Relaxed crystal structures

SrPd5 (P6/mmm), relaxed in r2SCAN+rVV10:
{"group": "P6/mmm", "cell": {"a": 5.374, "c": 4.383}, "sites": [["Sr", "1a", 0, 0, 0], ["Pd", "2c", "1/3", "2/3", 0], ["Pd", "3g", 0.5, 0, 0.5]]}

Rb2Al2Sb3 (C2/m), relaxed in r2SCAN+rVV10:
{"group": "C2/m", "cell": {"a": 19.373, "b": 4.554, "c": 13.073, "beta": 124.67}, "sites": [["Rb", "4i", 0.1254, 0, 0.4792], ["Rb", "4i", 0.235, 0, 0.8454], ["Al", "4i", 0.0772, 0, 0.1362], ["Al", "4i", 0.4794, 0, 0.2089], ["Sb", "4i", 0.0894, 0, 0.9376], ["Sb", "4i", 0.3605, 0, 0.7265], ["Sb", "4i", 0.4357, 0, 0.3709]]}

Rb2Al2Sb3 (Pbca), relaxed in r2SCAN+rVV10:
{"group": "Pbca", "cell": {"a": 14.226, "b": 7.724, "c": 17.354}, "sites": [["Rb", "8c", 1.0492, 0.9162, 0.279], ["Rb", "8c", 0.3177, 0.8946, 0.289], ["Al", "8c", 0.1591, 0.3048, 0.0705], ["Al", "8c", 0.8404, 0.2645, 0.022], ["Sb", "8c", 0.997, 0.0954, 0.072], ["Sb", "8c", 0.1776, 0.6467, 0.1283], ["Sb", "8c", 0.815, 0.59, 0.0729]]}

Co3Pt7 (C2/m), relaxed in r2SCAN+rVV10:
{"group": "C2/m", "cell": {"a": 13.837, "b": 3.821, "c": 5.428, "beta": 101.14}, "sites": [["Co", "2a", 0, 0, 0], ["Co", "4i", 0.2044, 0, 0.597], ["Pt", "2c", 0, 0, 0.5], ["Pt", "4i", 0.2015, 0, 0.1076], ["Pt", "4i", 0.3966, 0, 0.6946], ["Pt", "4i", 0.4008, 0, 0.199]]}

Co3Pt7 (P4/mmm), relaxed in r2SCAN+rVV10:
{"group": "P4/mmm", "cell": {"a": 2.707, "c": 19.065}, "sites": [["Co", "1a", 0, 0, 0], ["Co", "2h", 0.5, 0.5, 0.2977], ["Pt", "2h", 0.5, 0.5, 0.0937], ["Pt", "2g", 0, 0, 0.204], ["Pt", "2g", 0, 0, 0.3912], ["Pt", "1d", 0.5, 0.5, 0.5]]}
